Relaxed structures: Pa-3 MgTe2(110) on Pm-3m BaSnO3(110)

1 cell of MgTe2(110) on 3 of BaSnO3(110), with [001] along [1-11]; the film is strained by +1.4% and +1.4% in the plane and −0.7% along its normal. The learned potential PET-MAD placed the film on the substrate, for up to three pairs of terminations. DFT then relaxed up to 6 Å on each side of the interface, with the rest of the substrate held and the rest of the film rigid, and the same atoms of each slab alone.

The interface (21 Ba, 18 Mg, 63 O, 21 Sn and 36 Te atoms), relaxed in r2SCAN+rVV10:
159
Lattice="4.1233 5.8312 0 -8.2465 5.8312 0 0 0 56" pbc="T T F"
O -6.184 4.471 6.537
O -2.061 4.47 6.537
O 2.063 4.471 6.537
Ba -4.122 5.684 7.545
Ba 0.001 5.684 7.545
Ba -4.122 11.515 7.545
O 0.001 2.621 7.689
O -4.122 8.452 7.689
O 0.001 8.452 7.689
Sn -2.06 2.974 7.786
Sn 2.063 2.974 7.786
Sn -2.06 8.805 7.786
O -6.185 7.136 8.985
O -2.061 7.136 8.985
O 2.062 7.136 8.985
O -2.065 4.23 9.357
O 2.058 4.23 9.357
O -2.065 10.061 9.357
O -0.001 0.017 10.616
Sn -6.185 5.826 10.62
O -4.124 5.848 10.616
Sn -2.062 5.826 10.62
O -0.001 5.848 10.616
Sn 2.061 5.826 10.62
Ba -0.002 2.889 10.667
Ba -4.126 8.72 10.667
Ba -0.003 8.72 10.667
O -2.062 1.458 12.089
O -6.185 4.373 12.089
O -2.062 4.373 12.089
O 2.062 4.373 12.089
O -6.185 7.289 12.089
O -2.062 7.289 12.089
Ba 0 0 13.547
O -4.123 2.916 13.547
Sn -2.062 2.916 13.547
O 0 2.916 13.547
Sn 2.062 2.916 13.547
Ba -4.123 5.831 13.547
Ba 0 5.831 13.547
O -4.123 8.747 13.547
Sn -2.062 8.747 13.547
O -2.062 1.458 15.005
O -6.185 4.373 15.005
O -2.062 4.373 15.005
O 2.062 4.373 15.005
O -6.185 7.289 15.005
O -2.062 7.289 15.005
O 0 0 16.463
Ba -4.123 2.916 16.463
Ba 0 2.916 16.463
Sn -6.185 5.831 16.463
O -4.123 5.831 16.463
Sn -2.062 5.831 16.463
O 0 5.831 16.463
Sn 2.062 5.831 16.463
Ba -4.123 8.747 16.463
O -2.062 1.458 17.92
O -6.185 4.373 17.92
O -2.062 4.373 17.92
O 2.062 4.373 17.92
O -6.185 7.289 17.92
O -2.062 7.289 17.92
Ba 0 0 19.378
O -4.123 2.916 19.378
Sn -2.062 2.916 19.378
O 0 2.916 19.378
Sn 2.062 2.916 19.378
Ba -4.123 5.831 19.378
Ba 0 5.831 19.378
O -4.123 8.747 19.378
Sn -2.062 8.747 19.378
O -2.062 1.458 20.836
O -6.185 4.373 20.836
O -2.062 4.373 20.836
O 2.062 4.373 20.836
O -6.185 7.289 20.836
O -2.062 7.289 20.836
O -0.007 0.033 22.3
Ba 0.021 2.921 22.282
Sn -6.169 5.833 22.282
O -4.118 5.827 22.269
Sn -2.069 5.827 22.305
O -0.01 5.83 22.305
Sn 2.046 5.809 22.301
Ba -4.148 8.722 22.305
Ba -0.011 8.727 22.256
O -2.067 10.137 23.644
O -2.124 4.337 23.71
O 2.063 4.269 23.653
O -6.122 7.237 23.807
O -2.107 7.16 23.882
O 2.034 7.175 23.895
Ba 0.052 0.121 25.064
O -0.057 2.886 25.126
O -0.042 8.523 25.104
Sn -2.119 2.946 25.155
Sn -2.032 8.778 25.15
Sn 2.062 2.963 25.296
Ba -4.169 5.762 25.318
O -4.05 8.53 25.325
Ba 0.02 5.678 25.367
O 2.505 4.594 26.383
O -2.276 10.24 26.502
O -2.29 4.141 26.686
Mg -4.01 9.531 27.19
Te -6.128 7.359 27.97
Te -2.545 6.901 28.296
Mg -2.949 3.826 28.506
Te 0.239 6.804 28.596
Te -5.29 9.596 29.596
Te -0.789 2.761 29.918
Te -4.933 3.743 30.826
Mg 0.635 5.073 30.988
Mg -3.354 7.94 31.044
Te -5.824 6.316 31.139
Te -1.824 1.446 32.107
Te -1.819 5.804 32.328
Mg -7.565 6.487 33.448
Mg -3.438 3.572 33.45
Te 1.357 3.564 33.451
Te -4.115 9.414 33.452
Te -0.912 7.143 34.573
Te -5.033 5.683 34.794
Te -0.922 0.805 35.922
Te -1.832 3.425 35.921
Mg 0.687 5.033 35.925
Mg -3.437 7.945 35.92
Te -5.967 4.379 37.046
Te -5.964 8.751 37.265
Mg -3.442 3.571 38.393
Mg -7.561 6.488 38.395
Te -2.767 6.48 38.395
Te 0.009 6.499 38.397
Te -5.035 10.059 39.518
Te -0.91 2.768 39.738
Te -5.046 3.721 40.866
Mg 0.686 5.03 40.864
Te -5.955 6.34 40.866
Mg -3.437 7.949 40.869
Te -1.843 1.463 41.99
Te -1.841 5.836 42.21
Mg -3.438 3.572 43.339
Te 1.357 3.564 43.339
Mg -7.565 6.487 43.337
Te -4.115 9.414 43.341
Te -0.938 7.124 44.489
Te -5.05 5.663 44.614
Te -0.973 0.825 45.666
Te -1.746 3.472 45.747
Mg 0.683 5.099 45.922
Mg -3.512 7.821 45.862
Te -6.115 4.389 46.874
Te -5.946 8.891 47.376
Mg -3.615 3.557 47.807
Mg -7.599 6.486 47.931
Te -2.81 6.34 48.296
Te -0.027 6.588 48.374
Te -4.764 10.318 49.463

The strained slab of Pa-3 MgTe2(110) alone (18 Mg and 36 Te atoms), relaxed in r2SCAN+rVV10:
54
Lattice="4.1233 5.8312 0 -8.2465 5.8312 0 0 0 35.84" pbc="T T F"
Te -6.232 8.444 6.833
Te -2.805 6.358 7.911
Te -0.018 6.575 7.979
Mg -7.586 6.473 8.341
Mg -3.346 3.552 8.476
Te -5.107 9.883 8.938
Te -0.845 2.72 9.431
Mg 0.691 5.119 10.427
Mg -3.499 7.829 10.385
Te -5.982 6.281 10.627
Te -1.063 9.47 10.559
Te -1.886 1.447 11.676
Te -1.885 5.81 11.824
Mg -3.501 3.531 12.977
Te 1.293 3.523 12.977
Mg -7.628 6.446 12.975
Te -4.178 9.373 12.979
Te -0.975 7.102 14.1
Te -5.096 5.642 14.32
Te -0.986 0.764 15.448
Te -1.895 3.384 15.448
Mg -3.501 7.904 15.447
Mg 0.623 4.992 15.451
Te -6.03 4.338 16.572
Te -6.027 8.71 16.792
Mg -3.505 3.53 17.919
Mg -7.624 6.447 17.921
Te -2.83 6.439 17.922
Te -0.054 6.458 17.923
Te -5.098 10.017 19.044
Te -0.973 2.727 19.265
Te -5.109 3.68 20.392
Mg 0.623 4.989 20.391
Te -6.018 6.299 20.392
Mg -3.5 7.908 20.395
Te -1.907 1.422 21.517
Te -1.904 5.795 21.736
Mg -3.501 3.531 22.865
Te 1.293 3.523 22.866
Mg -7.628 6.446 22.863
Te -4.178 9.373 22.867
Te -1.001 7.083 24.015
Te -5.114 5.622 24.14
Te -1.036 0.784 25.193
Te -1.81 3.431 25.274
Mg 0.62 5.058 25.449
Mg -3.575 7.78 25.389
Te -2.055 10.179 26.4
Te -6.009 8.85 26.902
Mg -3.679 3.515 27.333
Mg -7.662 6.445 27.457
Te -2.873 6.298 27.823
Te -0.09 6.547 27.901
Te -4.827 10.276 28.989
